Relaxed structures from a DFT study of Zr on Ga's site in InGaAs2 (P-4m2); In and Ga in alternate (001) planes (the real alloy is mostly random)

They can include metastable forms, forms that only their symmetry keeps from distorting, and reference structures, such as a clean host or a free molecule. Many lattices were held, and may come from another functional. Learned potentials proposed many of the starting structures, and made any amorphous part.

A supercell with the defect (108 As, 53 Ga, 54 In and 1 Zr atoms, charge +1), relaxed in r2SCAN:
216
Lattice="12.459 -12.459 0 12.459 12.459 0 0 0 17.7673" pbc="T T T"
In 8.295 -8.295 0
In 8.315 -0.004 -0.001
In 20.755 -0.004 -0.001
In 8.316 4.164 -0.002
As 12.332 -10.376 1.559
As 8.302 -6.223 1.608
As 12.453 -6.214 1.608
As 16.618 -6.213 1.608
As 4.158 -2.088 1.606
As 8.309 -2.076 1.607
As 12.458 -2.068 1.606
As 16.613 -2.067 1.606
As 20.762 -2.076 1.607
As 4.276 2.082 1.561
As 8.352 2.08 1.598
As 12.469 2.079 1.603
As 16.601 2.079 1.603
As 20.718 2.079 1.599
As 8.311 6.236 1.607
As 12.459 6.226 1.604
As 16.613 6.226 1.604
As 12.453 10.371 1.606
Ga 14.536 -6.141 2.943
Ga 14.535 10.285 2.943
Ga 10.372 -6.221 2.962
Ga 6.238 -2.089 2.96
Ga 10.385 -2.075 2.961
Ga 14.536 -2.052 2.955
Ga 18.686 -2.075 2.962
Zr 2.074 2.062 2.953
Ga 6.323 2.076 2.982
Ga 10.41 2.075 2.967
Ga 14.535 2.073 2.961
Ga 18.66 2.074 2.968
Ga 22.747 2.075 2.982
Ga 6.24 6.239 2.961
Ga 10.387 6.224 2.96
Ga 14.536 6.198 2.953
Ga 18.684 6.224 2.96
Ga 10.373 10.371 2.96
As 10.37 -8.301 4.317
As 14.536 -8.2 4.349
As 6.232 -4.158 4.315
As 10.38 -4.15 4.316
As 14.536 -4.11 4.324
As 18.692 -4.15 4.316
As 6.242 -0.008 4.316
As 10.388 -0.001 4.318
As 14.535 0.008 4.319
As 18.682 -0.001 4.318
As 22.828 -0.008 4.316
As 14.535 4.14 4.318
As 6.242 4.16 4.317
As 10.389 4.152 4.318
As 18.682 4.152 4.318
As 10.38 8.3 4.315
As 14.536 8.256 4.323
As 2.075 -0.127 4.365
In 4.16 -4.161 5.923
In 8.306 -4.15 5.927
In 12.452 -4.14 5.924
In 16.619 -4.14 5.924
In 8.32 0 5.932
In 12.461 0.004 5.928
In 16.609 0.004 5.928
In 20.751 0 5.933
In 8.32 4.159 5.933
In 12.462 4.154 5.928
In 16.609 4.155 5.928
In 20.751 4.16 5.933
In 8.307 8.309 5.927
In 12.452 8.298 5.923
In 12.422 -8.29 5.953
In 4.193 -0.011 5.956
In 24.877 -0.01 5.957
In 4.191 4.169 5.953
As 12.46 -10.379 7.536
As 8.303 -6.223 7.535
As 12.456 -6.211 7.539
As 16.616 -6.211 7.539
As 4.158 -2.091 7.541
As 8.309 -2.076 7.535
As 12.46 -2.071 7.535
As 16.611 -2.071 7.535
As 20.763 -2.076 7.535
As 4.151 2.079 7.536
As 8.309 2.079 7.533
As 12.459 2.079 7.533
As 16.611 2.079 7.533
As 20.762 2.08 7.533
As 8.31 6.235 7.535
As 12.46 6.229 7.535
As 16.612 6.229 7.535
As 12.454 10.367 7.541
Ga 10.376 -6.227 8.891
Ga 14.536 -6.231 8.89
Ga 6.238 -2.083 8.891
Ga 10.385 -2.078 8.888
Ga 14.535 -2.078 8.886
Ga 18.686 -2.078 8.888
Ga 2.076 2.074 8.894
Ga 6.237 2.075 8.888
Ga 10.386 2.074 8.887
Ga 14.535 2.073 8.885
Ga 18.685 2.074 8.887
Ga 22.834 2.075 8.889
Ga 6.237 6.232 8.891
Ga 10.385 6.225 8.888
Ga 14.536 6.225 8.887
Ga 18.687 6.225 8.888
Ga 10.374 10.376 8.892
Ga 14.536 10.379 8.89
As 10.382 -8.306 10.237
As 14.536 -8.307 10.24
As 6.229 -4.158 10.242
As 10.382 -4.153 10.241
As 14.535 -4.155 10.239
As 18.689 -4.153 10.241
As 2.076 -0.003 10.24
As 6.231 -0.002 10.238
As 10.384 -0.001 10.239
As 14.535 -0.002 10.238
As 18.687 -0.001 10.239
As 22.84 -0.002 10.238
As 6.231 4.152 10.238
As 10.384 4.15 10.239
As 14.536 4.15 10.238
As 18.687 4.15 10.239
As 10.384 8.301 10.242
As 14.536 8.303 10.239
In 8.305 -8.305 11.843
In 12.457 -8.301 11.844
In 4.152 -4.153 11.847
In 8.306 -4.152 11.844
In 12.459 -4.149 11.846
In 16.612 -4.149 11.846
In 4.155 0 11.844
In 8.308 0.003 11.844
In 12.46 0.003 11.845
In 16.611 0.003 11.845
In 20.763 0.003 11.844
In 4.155 4.158 11.845
In 8.308 4.154 11.843
In 12.461 4.153 11.845
In 16.611 4.153 11.845
In 8.306 8.307 11.844
In 12.461 8.306 11.846
In 12.457 12.459 11.845
As 12.458 -10.38 13.45
As 8.304 -6.229 13.449
As 8.309 -2.076 13.449
As 20.762 -2.076 13.448
As 4.153 2.079 13.45
As 8.308 6.23 13.449
As 12.459 -6.227 13.452
As 16.613 -6.226 13.452
As 4.154 -2.075 13.452
As 12.46 -2.074 13.452
As 16.611 -2.073 13.452
As 8.306 2.079 13.452
As 12.459 2.078 13.453
As 16.612 2.078 13.452
As 20.765 2.079 13.452
As 12.46 6.23 13.451
As 16.611 6.23 13.451
As 12.458 10.384 13.452
Ga 10.379 -6.224 14.797
Ga 14.536 -6.225 14.801
Ga 6.234 -2.088 14.797
Ga 10.384 -2.078 14.802
Ga 14.535 -2.077 14.803
Ga 18.687 -2.078 14.801
Ga 2.076 2.073 14.794
Ga 6.229 2.074 14.8
Ga 10.383 2.073 14.803
Ga 14.535 2.072 14.804
Ga 18.687 2.073 14.803
Ga 22.841 2.074 14.8
Ga 6.233 6.235 14.798
Ga 10.384 6.224 14.801
Ga 14.536 6.222 14.802
Ga 18.687 6.224 14.801
Ga 10.377 10.371 14.797
Ga 14.535 10.371 14.801
As 10.364 -8.303 16.15
As 6.247 -0.008 16.149
As 22.823 -0.008 16.148
As 14.536 -8.311 16.154
As 6.232 -4.159 16.155
As 10.381 -4.153 16.156
As 14.536 -4.153 16.158
As 18.691 -4.152 16.156
As 2.076 -0.001 16.154
As 10.384 -0.002 16.156
As 14.535 -0.003 16.157
As 18.686 -0.002 16.155
As 14.535 4.15 16.157
As 6.246 4.156 16.15
As 10.385 4.15 16.155
As 18.686 4.15 16.155
As 10.38 8.3 16.155
As 14.536 8.3 16.157
In 12.445 -8.262 17.733
In 16.625 -8.262 17.735
In 4.167 -0.037 17.734
In 12.443 12.423 17.734
In 8.306 -4.15 17.762
In 12.457 -4.137 17.759
In 16.615 -4.136 17.759
In 20.765 -4.15 17.762
In 12.46 0.004 17.762
In 16.611 0.004 17.761
In 12.46 4.153 17.761
In 16.611 4.153 17.76
In 12.456 8.294 17.756
In 16.615 8.294 17.756
